Relaxed structures: amorphous SiO2/HfO2 with an oxide layer of 50% La and 50% Yb

Each slab has the added oxide between SiO2 below and HfO2 above. Learned potentials melted, quenched and relaxed it. DFT then relaxed only its middle, for up to 12 steps.

A slab (Hf24La4O108Si24Yb4), relaxed in r2SCAN:
164
Lattice="10.5 0 0 0 10.5 0 0 0 29" pbc="T T F"
O 4.412 6.795 5.146
O 7.144 5.593 5.247
O 6.762 8.245 5.286
O 9.366 8.758 5.295
O 7.743 0.365 5.48
O 1.712 7.989 5.476
O 9.973 4.476 5.729
O 1.966 5.513 5.682
Si 6.051 6.814 5.661
Si 2.872 6.86 5.867
Si 7.913 9.271 5.875
O 7.751 3.126 6.025
Si 8.308 4.665 6.051
Si 0.274 8.526 6.114
O 5.55 1.588 6.156
Si 7.18 1.645 6.355
Si 0.908 4.649 6.588
O 0.64 10.018 6.606
O 3.124 0.401 6.707
O 1.903 3.441 7.111
Si 4.538 0.977 7.274
O 5.881 6.712 7.273
O 10.245 7.582 7.314
O 8.402 5.485 7.448
O 3.268 7.054 7.445
O 7.734 9.245 7.524
Si 1.796 0.036 7.577
O 4.245 4.676 7.649
O 7.498 1.3 7.933
O 0.429 5.288 8.021
Si 4.544 6.226 8.031
Si 3.195 3.532 8.123
Si 9.655 6.299 8.099
O 5.365 10.351 8.124
O 4.045 2.17 8.232
O 1.057 1.199 8.471
Si 6.973 10.341 8.482
O 2.264 9.379 8.622
O 4.619 6.56 9.582
O 9.335 6.741 9.59
O 2.815 3.806 9.665
O 9.376 3.857 9.882
Si 0.398 1.049 9.995
O 9.268 1.246 9.992
O 1.92 6.355 10.037
O 7.117 9.879 9.984
Si 8.434 2.641 10.156
Si 2.388 9.553 10.262
Yb 0.876 4.667 10.442
O 6.9 2.72 10.454
Si 3.327 6.728 10.634
O 0.857 10.102 10.6
O 3.325 0.264 10.892
O 0.921 2.234 10.971
O 3.117 8.316 10.976
Si 8.849 6.717 11.121
La 4.707 3.453 11.32
O 7.614 5.637 11.313
Si 7.304 9.476 11.543
O 8.412 8.23 11.612
O 4.019 5.887 11.842
O 9.982 6.38 12.19
O 1.668 4.265 12.305
O 6.034 8.822 12.312
O 7.807 0.237 12.387
Si 3.648 0.587 12.467
Si 1.397 2.729 12.5
O 5.158 1.044 12.706
O 2.865 2.022 12.708
Si 7.664 4.846 12.816
O 6.094 4.372 12.93
Yb 5.606 6.792 12.94
O 8.778 3.681 12.979
O 3.068 10.017 13.55
O 0.331 2.261 13.593
O 7.68 6.194 13.742
O 0.268 8.893 13.747
Hf 9.284 7.732 13.819
Hf 6.612 0.171 14.053
Si 9.419 3.183 14.499
O 8.049 9.241 14.646
O 4.948 6.441 14.8
La 0.545 0.174 14.964
O 6.552 1.712 15.126
O 5.193 9.533 15.071
Si 3.588 9.789 15.118
O 10.42 4.29 15.177
O 9.284 1.701 15.298
O 8.025 3.749 15.379
La 5.451 3.956 15.537
O 9.249 7.262 15.738
O 2.967 0.603 15.863
O 3.087 8.458 15.853
O 3.339 3.966 15.997
Hf 4.868 7.584 16.347
Yb 1.447 4.238 16.632
Yb 8.775 5.32 16.625
Hf 8.424 8.868 16.702
Hf 7.983 2.005 16.898
O 6.509 5.613 16.939
O 10.162 9.824 16.953
O 7.3 0.082 17.074
O 6.567 8.158 17.297
O 0.393 5.893 17.511
O 1.171 2.312 17.581
O 6.287 2.815 17.593
O 9.137 3.534 17.814
Hf 2.735 0.996 17.855
O 4.338 6.833 18.1
O 4.534 10.017 18.256
O 1.863 9.857 18.428
O 9.076 1.176 18.686
O 8.403 6.224 18.707
Hf 6.374 6.332 18.774
O 8.537 8.999 18.806
Hf 6.511 9.847 18.824
O 3.619 2.38 18.878
Hf 10.328 9.963 19.048
Hf 10.324 2.684 19.195
Hf 5.404 2.794 19.349
Hf 10.274 6.306 19.305
La 3.387 8.443 19.532
O 0.586 4.533 19.827
O 6.014 4.654 19.811
O 0.701 8.042 19.79
O 6.005 8.123 19.833
O 0.85 1.08 19.895
O 6.251 1.067 19.855
O 4.716 2.828 21.482
O 9.97 2.826 21.458
O 4.715 6.327 21.481
O 9.969 6.325 21.458
O 4.715 9.826 21.482
O 9.969 9.825 21.458
O 1.998 2.819 21.667
O 7.243 2.829 21.666
O 1.997 6.321 21.665
O 7.242 6.326 21.666
O 1.998 9.822 21.667
O 7.24 9.827 21.668
Hf 0.884 1.071 21.946
Hf 0.883 4.571 21.943
Hf 0.883 8.072 21.943
Hf 6.128 1.077 21.963
Hf 6.128 4.576 21.964
Hf 6.128 8.075 21.963
Hf 8.72 2.826 23.046
Hf 8.72 6.325 23.045
Hf 8.719 9.825 23.046
Hf 3.463 2.82 23.065
Hf 3.462 6.321 23.063
Hf 3.463 9.82 23.065
O 4.758 1.074 23.438
O 10.011 1.075 23.413
O 4.759 4.574 23.439
O 10.014 4.572 23.414
O 4.759 8.072 23.438
O 10.012 8.076 23.412
O 2.315 1.07 23.486
O 7.572 1.079 23.48
O 2.315 4.571 23.481
O 7.574 4.577 23.482
O 2.315 8.07 23.481
O 7.573 8.075 23.48

A slab (Hf24La4O108Si24Yb4), relaxed in r2SCAN:
164
Lattice="10.5 0 0 0 10.5 0 0 0 29" pbc="T T F"
O 4.008 6.889 5.144
O 0.987 2.714 5.282
O 1.86 5.415 5.27
O 1.375 8.033 5.328
O 0.278 0.039 5.474
O 5.607 4.732 5.514
O 6.736 7.254 5.529
Si 2.464 6.873 5.741
O 9.162 8.438 5.682
Si 5.41 6.345 5.838
O 5.872 1.86 5.865
Si 0.933 4.253 5.903
O 9.908 4.815 6.009
Si 0.179 8.973 5.981
Si 1.073 1.298 6.133
O 6.916 9.828 6.127
Si 6.163 3.413 6.331
Si 7.649 8.38 6.319
O 2.594 0.757 6.355
O 7.766 3.491 6.35
Si 6.219 0.589 6.862
Si 8.824 4.387 7.149
O 1.383 4.031 7.433
O 5.21 6.527 7.437
O 2.664 7.051 7.361
O 4.829 0.07 7.558
O 0.377 8.959 7.579
O 0.527 1.597 7.663
Si 3.307 0.58 7.81
O 5.564 3.476 7.832
O 8.032 5.595 7.829
O 7.77 8.082 7.93
O 7.292 1.156 7.974
Si 3.836 6.4 8.288
O 3.392 2.081 8.432
Si 0.557 3.048 8.412
O 9.531 3.603 8.39
O 3.46 4.846 8.41
Si 4.21 3.451 8.696
O 2.446 10.055 8.772
Si 7.945 6.792 8.915
Si 1.185 9.082 8.938
Si 7.526 0.595 9.471
O 1.613 7.642 9.603
O 4.125 7.144 9.657
O 1.074 3.177 9.935
O 6.697 6.598 9.905
O 9.249 6.783 9.912
O 6.781 9.771 9.85
O 4.482 3.356 10.305
O 0.49 9.547 10.392
O 8.37 1.191 10.62
Si 5.328 6.89 10.703
Si 1.366 8.302 11.091
Si 0.983 3.773 11.46
Si 9.62 6.476 11.504
O 10.322 4.962 11.605
O 4.916 5.582 11.553
O 5.431 8.174 11.639
Si 4.166 4.151 11.69
O 2.508 4.472 11.809
O 2.667 8.647 11.909
O 0.485 7.317 12.005
La 7.465 9.557 12.087
O 8.49 7.1 12.447
O 0.765 2.648 12.551
O 5.476 0.196 12.823
O 4.767 3.395 12.991
Hf 4.277 9.162 13.004
O 3.034 0.228 13.908
O 8.809 0.025 13.996
La 2.091 6.278 13.959
O 5.974 8.4 14.132
Yb 1.174 1.44 14.212
O 4.774 5.851 14.219
Yb 4.674 1.613 14.309
O 6.939 2.11 14.334
O 3.202 8.198 14.524
Yb 6.257 4.26 14.593
Si 8.136 1.191 14.929
Si 5.67 7.008 14.916
O 2.566 2.683 15.072
O 9.429 2.294 15.334
O 7.098 6.227 15.263
O 0.223 7.255 15.323
La 8.819 8.294 15.478
Hf 3.009 9.651 15.838
O 1.247 0.11 15.903
O 2.183 5.352 15.943
O 4.715 0.157 16.077
O 4.989 3.407 16.093
O 7.612 0.299 16.222
O 5.005 7.384 16.337
O 7.55 3.357 16.687
Hf 3.03 3.701 16.698
Si 9.159 3.077 16.809
O 9.716 4.483 17.467
La 0.987 6.655 17.538
O 2.385 8.913 17.604
Hf 6.17 10.406 17.608
O 10.074 8.921 17.709
O 9.7 1.853 17.79
O 7.494 8.236 17.826
O 2.654 1.993 17.871
O 4.643 5.17 17.893
Yb 0.943 0.231 18.02
Hf 6.069 3.655 18.06
Hf 5.859 7.015 18.056
O 5.493 1.684 18.225
O 5.009 8.895 18.238
O 2.105 4.574 18.429
O 7.142 5.489 18.554
O 7.632 0.037 19.099
Hf 8.89 8.817 19.236
O 7.544 3.201 19.424
Hf 8.882 4.915 19.404
Hf 3.79 1.561 19.484
O 2.381 7.059 19.488
Hf 3.422 8.836 19.47
O 2.369 0.04 19.621
Hf 8.78 1.643 19.584
Hf 3.464 5.353 19.558
O 9.647 6.837 19.642
O 4.609 3.481 19.9
O 4.923 6.931 19.92
O 10.067 10.468 19.912
O 10.025 3.367 20.037
O 4.841 10.447 20.06
O 3.619 1.672 21.603
O 8.87 1.675 21.592
O 3.619 5.171 21.603
O 8.873 5.177 21.589
O 3.615 8.679 21.604
O 8.869 8.686 21.589
O 0.901 1.676 21.795
O 6.147 1.673 21.797
O 0.901 5.173 21.791
O 6.147 5.176 21.79
O 0.898 8.678 21.796
O 6.145 8.676 21.791
Hf 5.034 3.424 22.084
Hf 10.287 3.424 22.074
Hf 5.033 6.925 22.084
Hf 10.288 6.925 22.073
Hf 5.031 10.425 22.087
Hf 10.285 10.428 22.077
Hf 2.371 1.673 23.189
Hf 7.625 1.674 23.18
Hf 2.37 5.171 23.187
Hf 7.623 5.176 23.174
Hf 2.369 8.674 23.19
Hf 7.622 8.676 23.175
O 8.918 3.426 23.545
O 8.92 6.928 23.542
O 1.223 3.425 23.61
O 3.667 3.42 23.559
O 6.478 3.428 23.605
O 1.225 6.922 23.605
O 3.668 6.923 23.56
O 6.479 6.927 23.603
O 1.223 10.426 23.61
O 3.667 10.424 23.565
O 6.477 10.423 23.608
O 8.918 10.428 23.552

A slab (Hf24La4O108Si24Yb4), relaxed in r2SCAN:
164
Lattice="10.5 0 0 0 10.5 0 0 0 29" pbc="T T F"
O 7.545 0.778 5.024
O 10.329 0.141 5.141
O 1.851 8.677 5.252
O 4.796 1.503 5.368
O 2.276 0.732 5.518
O 6.737 3.185 5.536
O 2.401 5.958 5.47
O 8.548 8.969 5.748
Si 8.825 0.057 5.753
Si 6.364 1.635 5.781
O 4.416 7.71 5.753
Si 1.202 10.078 5.846
O 6.147 5.694 5.948
Si 2.773 7.508 5.906
O 2.776 3.269 6.028
Si 3.366 1.736 6.135
Si 2.027 4.667 6.438
O 0.393 4.509 6.484
Si 6.69 4.343 6.649
O 9.346 6.672 6.689
Si 5.548 6.995 6.71
Si 8.456 7.984 7.014
O 8.212 4.478 7.192
O 6.854 7.806 7.222
O 8.913 0.657 7.285
Si 9.656 5.201 7.3
O 6.475 1.238 7.364
O 0.888 9.844 7.436
O 2.497 7.604 7.505
O 3.584 1.217 7.651
O 5.593 3.934 7.791
O 2.55 5.073 7.926
O 4.798 6.534 8.07
Si 7.773 1.135 8.347
O 9.142 8.653 8.318
Si 3.217 6.475 8.416
Si 0.05 9.358 8.738
O 10.115 5.268 8.847
O 7.685 2.659 8.899
Si 6.151 3.265 9.181
Si 3.816 1.181 9.257
O 7.516 0.206 9.639
O 5.062 2.194 9.667
O 0.955 8.371 9.657
O 4.09 10.2 9.739
O 10.303 0.061 9.798
O 2.488 1.811 9.975
O 2.941 6.738 9.98
O 6.479 4.331 10.383
Si 10.418 4.98 10.414
O 1.176 3.984 10.582
Si 1.605 7.378 10.752
O 9.063 4.499 11.14
O 0.431 6.339 11.117
Si 7.422 0.68 11.206
Si 1.718 2.578 11.159
Si 10.342 0.314 11.399
O 7.681 2.247 11.389
Si 7.627 3.849 11.448
La 4.647 8.762 11.385
O 0.322 1.841 11.562
O 8.785 0.112 11.934
O 6.124 0.173 11.938
O 2.307 7.953 12.069
O 2.677 2.629 12.457
O 6.342 7.796 12.603
O 0.515 10.004 12.601
O 7.188 4.106 12.991
O 3.898 9.868 13.277
Yb 2.038 9.11 13.844
Yb 5.515 0.544 14.008
Si 2.979 2.867 14.054
Si 6.988 7.985 14.055
Yb 9.261 0.068 14.218
O 2.945 4.453 14.336
O 8.288 7.011 14.253
O 7.563 1.763 14.397
Si 7.834 3.361 14.352
O 7.384 9.549 14.442
O 4.524 2.433 14.516
O 9.378 3.837 14.59
La 5.015 5.162 14.909
O 2.057 1.947 15.039
O 5.754 7.575 15.106
O 0.205 9.289 15.139
O 7.139 4.295 15.487
Hf 8.871 5.721 15.598
O 2.692 8.22 15.777
O 4.733 10.426 15.929
O 9.749 1.042 16.11
O 0.335 5.807 16.154
La 0.429 3.128 16.446
Hf 4.632 8.504 16.516
O 3.995 6.148 16.648
Yb 3.632 1.639 16.864
O 7.743 6.558 16.872
Hf 0.348 9.938 16.979
Hf 1.797 6.809 17.073
La 7.338 0.684 17.393
O 2.508 3.371 17.465
O 2.146 0.202 17.646
O 6.134 9.229 17.771
O 9.05 4.222 17.93
O 0.72 8.188 17.92
O 5.405 1.891 18.016
O 9.141 9.805 17.985
O 5.876 4.544 18.165
O 4.012 7.922 18.398
Hf 7.696 5.719 18.635
Hf 4.379 5.865 18.621
O 2.319 5.686 18.657
O 0.467 2.232 18.897
O 7.686 1.996 19.31
O 6.057 6.777 19.436
O 8.998 6.924 19.393
Hf 2.143 3.668 19.463
O 3.205 1.931 19.592
Hf 5.903 3.073 19.554
Hf 5.661 8.704 19.636
Hf 2.333 0.227 19.668
Hf 9.369 3.174 19.66
Hf 9.373 8.76 19.683
O 4.102 4.397 20.092
O 7.51 9.499 20.143
O 0.425 4.415 20.234
O 7.535 4.362 20.203
O 0.528 9.914 20.179
O 4.043 9.863 20.173
O 2.271 3.204 21.817
O 5.772 3.203 21.815
O 9.274 3.205 21.813
O 2.264 8.455 21.81
O 5.773 8.453 21.81
O 9.283 8.455 21.81
O 2.271 0.482 22.004
O 5.772 0.479 22.006
O 9.274 0.482 22.001
O 2.269 5.729 22.006
O 5.77 5.728 22.007
O 9.271 5.731 22.002
Hf 0.519 4.613 22.298
Hf 4.018 4.614 22.3
Hf 7.521 4.615 22.297
Hf 0.522 9.863 22.295
Hf 4.019 9.868 22.293
Hf 7.524 9.866 22.292
Hf 2.271 1.948 23.399
Hf 9.274 1.949 23.395
Hf 5.772 1.95 23.397
Hf 2.268 7.202 23.394
Hf 5.771 7.201 23.393
Hf 9.273 7.201 23.393
O 0.521 0.798 23.823
O 4.021 0.802 23.821
O 7.523 0.801 23.82
O 0.517 3.241 23.771
O 4.021 3.244 23.773
O 7.523 3.243 23.768
O 0.518 6.049 23.822
O 4.02 6.054 23.822
O 7.521 6.053 23.82
O 0.522 8.492 23.773
O 4.017 8.494 23.761
O 7.524 8.493 23.762

A slab (Hf24La4O108Si24Yb4), relaxed in r2SCAN:
164
Lattice="10.5 0 0 0 10.5 0 0 0 29" pbc="T T F"
O 3.939 5.173 5.242
O 6.318 6.711 5.219
O 8.316 8.392 5.398
O 9.181 1.003 5.539
O 1.421 1.264 5.473
O 1.202 4.577 5.537
O 3.978 0.631 5.674
O 8.992 4.563 5.736
O 10.44 6.802 5.745
O 5.67 9.144 5.706
O 0.269 9.429 5.674
O 6.534 1.057 5.898
Si 5.37 5.598 5.911
Si 6.825 8.054 5.98
Si 0.126 0.5 6.057
O 6.305 4.277 6.067
Si 2.709 4.539 6.13
Si 9.786 8.22 6.104
Si 10.389 5.257 6.218
Si 5.329 0.082 6.348
Si 2.78 1.459 6.342
O 3.137 3.019 6.427
Si 7.97 1.132 6.621
Si 7.769 4.099 6.726
O 8.038 2.604 7.256
O 4.993 6.322 7.311
O 2.613 5.385 7.514
O 7.034 8.044 7.609
O 0.086 0.824 7.669
O 9.595 8.329 7.719
O 8.042 10.459 7.733
O 2.591 0.856 7.843
O 10.423 5.112 7.853
O 5.168 0.045 7.971
O 7.86 4.992 8.075
Si 8.206 8.943 8.298
Si 3.793 6.082 8.355
Si 1.27 0.757 8.77
Si 9.235 4.966 8.945
O 3.629 7.482 9.118
O 4.166 4.851 9.413
Si 5.198 0.575 9.515
O 4.699 2.145 9.534
O 9.355 3.567 9.642
O 1.19 9.875 9.631
O 0.984 1.983 9.801
O 8.213 8.732 9.877
O 9.237 6.202 9.98
O 4.281 9.928 10.241
O 6.65 0.57 10.303
Si 4.816 3.633 10.253
Si 3.938 8.342 10.482
Si 10.212 2.633 10.577
O 6.328 4.073 10.773
Si 8.923 7.566 10.761
O 9.151 1.47 11.059
Si 1.171 9.176 11.133
O 5.186 7.642 11.259
O 10.306 8.208 11.335
O 2.517 8.269 11.254
Si 7.586 1.039 11.565
O 0.203 3.473 11.841
O 4.316 3.397 11.851
O 7.822 7.254 11.949
O 1.135 10.277 12.267
O 6.832 2.259 12.369
Si 5.901 3.698 12.42
Si 6.186 7.038 12.403
O 8.066 10.47 12.686
O 5.994 5.479 12.844
Yb 10.169 0.899 13.207
Si 0.112 3.596 13.5
O 6.133 7.942 13.788
O 1.208 2.441 13.902
O 9.212 2.83 13.867
O 5.636 3.44 14.079
O 0.33 5.03 14.102
La 8.706 8.439 14.139
La 3.413 2.191 14.597
O 1.736 7.782 14.789
O 9.852 10.276 14.872
O 5.575 0.378 14.989
La 7.287 2.041 15.117
La 5.495 5.437 15.404
Hf 5.589 9.029 15.615
O 2.688 0.412 15.706
Yb 1.065 6.123 15.704
O 3.491 4.252 15.813
Yb 1.156 9.43 15.785
O 9.897 7.531 15.882
O 4.339 7.485 16.012
O 7.403 8.369 16.109
O 7.532 4.166 16.265
O 7.154 1.502 17.463
O 4.651 2.42 17.623
O 2.039 2.474 17.585
O 10.134 5.661 17.579
O 2.25 5.958 17.582
Hf 8.918 7.649 17.63
O 2.276 9.073 17.65
O 4.958 9.406 17.595
O 10.136 9.529 17.685
Yb 3.329 0.624 17.764
O 4.816 5.656 17.786
O 9.668 2.348 17.857
Hf 3.351 4.016 17.886
Hf 8.694 4.222 17.888
Hf 3.591 7.515 17.932
Hf 8.654 0.468 18.339
O 7.646 6.205 18.279
O 7.749 9.068 18.548
Hf 6 2.219 19.153
Hf 0.774 2.379 19.193
O 7.195 3.873 19.214
O 1.875 0.588 19.33
Hf 6.048 5.589 19.32
Hf 0.883 5.846 19.26
Hf 0.955 9.265 19.288
Hf 6.006 9.506 19.342
O 1.972 4.133 19.433
O 10.002 7.575 19.537
O 2.124 7.526 19.58
O 5.003 7.584 19.59
O 4.698 0.581 19.677
O 4.702 4.005 19.718
O 9.95 4.165 19.725
O 9.974 0.597 19.803
O 7.237 0.664 19.77
O 0.625 2.322 21.374
O 5.876 2.322 21.376
O 0.626 5.831 21.372
O 5.876 5.827 21.376
O 0.627 9.329 21.373
O 5.877 9.328 21.375
O 3.349 2.332 21.569
O 8.598 2.333 21.569
O 3.349 5.831 21.57
O 8.597 5.831 21.568
O 3.349 9.331 21.569
O 8.6 9.33 21.569
Hf 4.464 0.581 21.859
Hf 9.714 0.581 21.857
Hf 4.463 4.082 21.862
Hf 9.712 4.083 21.858
Hf 4.464 7.582 21.859
Hf 9.714 7.581 21.857
Hf 1.878 2.328 22.958
Hf 7.128 2.329 22.96
Hf 1.877 5.83 22.958
Hf 7.129 5.83 22.96
Hf 1.878 9.33 22.958
Hf 7.13 9.329 22.959
O 0.585 0.581 23.33
O 5.836 0.582 23.331
O 0.585 4.082 23.328
O 5.835 4.08 23.333
O 0.584 7.582 23.33
O 5.835 7.584 23.332
O 3.025 0.58 23.382
O 8.277 0.58 23.382
O 3.026 4.08 23.386
O 8.276 4.082 23.386
O 3.026 7.58 23.383
O 8.277 7.579 23.384

A slab (Hf24La4O108Si24Yb4), relaxed in r2SCAN:
164
Lattice="10.5 0 0 0 10.5 0 0 0 29" pbc="T T F"
O 1.486 5.811 5.113
O 1.448 0.438 5.407
O 2.027 2.975 5.369
O 0.643 8.482 5.469
O 9.312 0.175 5.787
O 3.98 1.221 5.784
Si 1.259 4.335 5.826
O 6.756 0.891 5.95
O 10.128 4.132 5.866
Si 1.515 7.2 6.022
O 5.111 9.277 6.03
Si 0.287 9.986 6.029
Si 2.407 1.551 6.103
O 3.102 7.544 6.236
Si 5.26 0.381 6.355
Si 8.188 0.898 6.762
Si 4.492 8.036 6.914
O 7.865 5.227 7.042
O 8.543 2.497 7.088
Si 9.067 4.085 7.121
O 5.612 6.841 7.109
O 1.867 4.511 7.329
O 0.76 6.857 7.428
O 2.063 1.444 7.733
O 0.387 9.993 7.652
Si 6.961 6.324 7.908
O 5.217 0.581 7.955
O 8.077 10.421 8.107
Si 0.943 5.465 8.249
O 7.754 7.709 8.341
O 10.018 4.666 8.372
O 4.125 8.691 8.37
Si 0.948 0.635 8.653
Si 7.733 9.175 9.069
Si 4.861 9.972 9.064
O 10.424 1.754 9.275
O 7.042 5.493 9.378
O 1.595 5.551 9.674
O 6.25 9.445 9.668
O 1.431 10.438 9.991
O 2.277 7.988 10.084
O 8.665 9.261 10.38
O 3.913 10.186 10.402
O 9.139 3.682 10.536
Si 8.171 5.02 10.54
Si 10.314 2.526 10.73
O 9.31 6.204 10.717
Si 2.32 6.503 10.738
Si 2.433 9.44 10.728
O 3.788 6.059 11.077
O 1.329 2.995 11.214
O 7.278 4.778 11.857
Si 8.287 8.767 11.89
O 9.692 1.751 12.004
O 1.234 6.547 11.996
O 7.162 7.677 12.009
Yb 5.586 6.237 12.07
Si 10.093 6.584 12.086
O 2.141 9.396 12.301
O 9.759 8.172 12.409
O 3.792 2.548 12.721
Si 2.183 2.789 12.657
O 8.129 10 12.942
La 4.01 0.127 13.281
O 1.642 1.407 13.331
Yb 10.438 0.26 13.406
Yb 8.807 3.665 13.373
O 9.618 5.764 13.378
O 4.711 7.904 13.388
O 1.764 4.12 13.529
O 4.851 5.429 13.929
O 6.121 0.918 14.033
Si 7.531 0.217 14.38
La 1.877 7.686 14.356
O 8.809 1.264 14.553
O 7.34 3.953 14.649
Si 4.962 6.901 14.67
La 5.257 3.276 14.897
O 10.43 9.133 14.916
O 2.987 9.708 15.03
O 10.255 3.526 15.08
Si 1.3 4.058 15.112
La 8.508 7.408 15.161
O 6.425 6.924 15.324
O 7.601 9.563 15.508
O 3.737 7.176 15.68
O 2.326 3.033 15.834
O 1.428 5.557 15.78
O 6.996 2.111 16.478
Yb 9.112 2.303 16.494
O 0.672 1.031 16.655
O 1.548 8.139 16.803
Hf 3.535 9.058 16.852
Hf 0.144 9.608 16.909
O 5.411 9.477 17.095
O 4.478 2.213 17.169
O 9.162 8.122 17.47
Hf 2.211 2.095 17.617
O 3.911 4.845 17.611
O 8.865 0.295 17.707
Si 6.008 2.149 17.719
Hf 2.265 5.977 17.718
O 8.978 4.129 17.87
O 3.003 0.188 17.971
Hf 7.169 9.366 18.042
O 3.628 7.479 18.139
O 6.802 7.254 18.198
O 1.544 4.016 18.276
O 6.218 3.571 18.541
Hf 7.316 5.365 18.609
O 6.261 0.911 18.73
O 0.58 6.182 18.971
O 0.424 9.422 19.007
O 0.593 2.008 19.079
Hf 10.282 3.985 19.371
Hf 4.357 4.172 19.408
Hf 9.924 7.731 19.418
Hf 4.435 0.253 19.513
Hf 9.701 0.636 19.545
Hf 4.923 7.467 19.597
O 5.904 9.209 19.654
O 3.556 2.24 19.785
O 5.82 5.613 19.872
O 8.693 5.798 19.928
O 8.518 9.281 19.922
O 8.764 2.353 19.989
O 3.251 5.753 19.986
O 3.455 9.149 20.082
O 4.562 0.503 21.599
O 9.809 0.512 21.587
O 4.566 4.005 21.596
O 9.811 4.01 21.59
O 4.566 7.497 21.602
O 9.813 7.506 21.591
O 2.035 0.498 21.783
O 7.282 0.513 21.791
O 2.036 3.997 21.785
O 7.284 4.015 21.796
O 2.04 7.496 21.79
O 7.284 7.509 21.794
Hf 3.152 2.249 22.076
Hf 8.397 2.262 22.075
Hf 3.154 5.746 22.08
Hf 8.399 5.761 22.08
Hf 3.152 9.249 22.081
Hf 8.397 9.262 22.074
Hf 0.562 0.5 23.171
Hf 5.813 0.508 23.184
Hf 0.563 3.998 23.174
Hf 5.813 4.008 23.186
Hf 0.564 7.498 23.175
Hf 5.815 7.505 23.189
O 9.77 2.258 23.547
O 9.766 9.261 23.545
O 1.711 2.246 23.598
O 4.519 2.257 23.553
O 6.962 2.259 23.606
O 1.708 5.745 23.599
O 4.516 5.749 23.561
O 6.961 5.761 23.612
O 9.768 5.756 23.553
O 1.707 9.248 23.598
O 4.516 9.255 23.56
O 6.959 9.259 23.603

A slab (Hf24La4O108Si24Yb4), relaxed in r2SCAN:
164
Lattice="10.5 0 0 0 10.5 0 0 0 30" pbc="T T F"
O 1.109 0.936 5.539
O 3.78 10.468 5.46
O 9.047 0.356 5.75
O 6.567 9.819 5.719
O 8.426 7.992 5.878
Si 2.573 0.771 6.22
Si 8.095 9.594 6.251
Si 10.237 1.318 6.374
O 10.096 2.97 6.384
O 6.473 6.124 6.376
Si 5.128 10.182 6.384
O 3.135 2.263 6.559
O 8.878 5.301 6.623
Si 7.968 6.648 6.733
O 5.051 3.951 6.904
O 5.435 1.147 7.066
Si 9.962 4.317 7.347
O 4.681 8.892 7.27
Si 4.541 2.48 7.355
Si 5.628 5.337 7.527
O 0.673 5.413 7.626
O 2.347 10.496 7.656
O 10.433 0.871 7.929
O 8.275 9.634 7.864
O 2.32 7.533 8.045
O 4.578 6.407 8.134
O 7.896 7.128 8.302
Si 3.906 7.888 8.283
Si 0.96 6.769 8.52
O 10.276 7.886 8.508
O 6.603 4.826 8.725
Si 1.273 0.52 8.76
O 9.624 3.639 8.793
Si 8.754 8.41 8.816
O 4.354 2.448 8.961
O 1.912 1.802 9.566
O 4.056 8.379 9.782
O 1.148 6.233 10.025
O 0.998 9.997 9.959
Si 3.221 2.6 10.084
O 2.766 4.136 10.307
Si 6.738 5.029 10.346
O 8.348 8.645 10.327
Si 9.399 3.754 10.396
O 8.322 4.93 10.694
O 8.75 2.404 11.027
O 5.895 3.837 11.031
Si 1.598 5.026 10.995
O 5.878 9.708 11.031
O 6.212 6.341 11.13
O 0.262 4.089 11.189
Si 4.394 9.017 11.206
O 4.006 2.101 11.43
Si 7.383 9.248 11.465
Si 1.523 9.836 11.506
O 3.159 9.982 11.573
O 8.206 0.017 11.947
O 1.025 8.412 11.966
Si 5.292 2.825 12.113
Si 8.137 1.573 12.264
O 0.924 0.565 12.437
O 2.049 5.623 12.404
O 4.598 7.887 12.36
O 6.582 1.923 12.585
Si 6.004 7.065 12.6
O 7.248 8.143 12.655
O 4.731 3.467 13.498
O 9.165 1.642 13.559
La 0.453 7.116 13.588
Si 10.486 0.564 13.758
O 5.85 6.254 13.962
O 10.032 9.572 14.138
La 3.46 5.608 14.32
O 2.464 7.776 14.549
O 1.235 5.309 14.993
O 0.568 1.368 15.076
Hf 5.242 2.794 15.334
O 7.109 2.644 15.488
O 3.957 1.393 15.803
Yb 9.062 2.263 15.901
Si 2.343 8.159 16.147
O 4.743 4.431 16.209
O 2 9.758 16.291
Hf 2.143 1.365 16.447
La 9.757 9.029 16.421
O 0.954 7.332 16.619
O 9.696 4.004 16.799
La 6.178 6.347 16.835
O 2.109 3.414 16.871
Hf 0.901 5.049 16.939
O 3.644 7.465 16.864
O 8.915 0.497 17.026
O 8.076 7.615 17.02
O 2.207 1.324 18.405
O 2.281 5.616 18.524
O 7.445 5.44 18.601
Yb 3.622 3.804 18.671
O 4.878 5.704 18.748
O 7.574 2.073 18.812
O 10.278 5.53 18.78
O 9.892 9.114 18.849
O 4.743 1.872 18.857
O 10.21 2.051 18.878
O 2.313 8.992 18.912
O 4.868 8.993 18.863
Yb 8.858 7.125 19.032
Hf 8.903 0.524 19.071
Yb 8.845 3.801 19.086
Hf 3.481 7.285 19.101
Hf 3.582 0.128 19.304
O 2.121 3.642 20.182
O 7.319 10.485 20.181
Hf 6.166 2.091 20.291
Hf 6.185 5.455 20.342
O 7.239 7.345 20.33
Hf 1.018 1.974 20.381
Hf 1.036 5.429 20.364
Hf 0.879 8.969 20.375
Hf 6.091 8.953 20.46
O 7.316 3.811 20.633
O 2.083 7.179 20.572
O 2.145 0.262 20.717
O 4.839 3.799 20.691
O 10.094 0.287 20.807
O 4.737 7.25 20.833
O 10.116 7.273 20.826
O 4.863 0.252 20.885
O 10.173 3.794 20.857
O 0.75 2.012 22.471
O 6.003 2.012 22.476
O 0.753 5.508 22.469
O 6.002 5.514 22.477
O 0.752 9.009 22.471
O 6.005 9.009 22.475
O 3.477 2.015 22.673
O 8.723 2.013 22.664
O 3.475 5.516 22.671
O 8.725 5.516 22.664
O 3.475 9.017 22.673
O 8.727 9.013 22.665
Hf 4.591 0.265 22.964
Hf 9.84 0.265 22.953
Hf 4.591 3.766 22.961
Hf 9.839 3.764 22.951
Hf 4.589 7.267 22.963
Hf 9.841 7.264 22.951
Hf 2.004 2.013 24.057
Hf 7.257 2.012 24.058
Hf 2.003 5.512 24.057
Hf 7.258 5.514 24.058
Hf 2.002 9.013 24.058
Hf 7.259 9.011 24.058
O 0.711 0.263 24.426
O 5.965 0.263 24.433
O 0.71 3.764 24.425
O 5.963 3.766 24.434
O 0.71 7.264 24.426
O 5.963 7.268 24.433
O 3.151 0.265 24.488
O 8.406 0.263 24.48
O 3.151 3.764 24.485
O 8.404 3.764 24.477
O 3.149 7.264 24.486
O 8.406 7.262 24.482
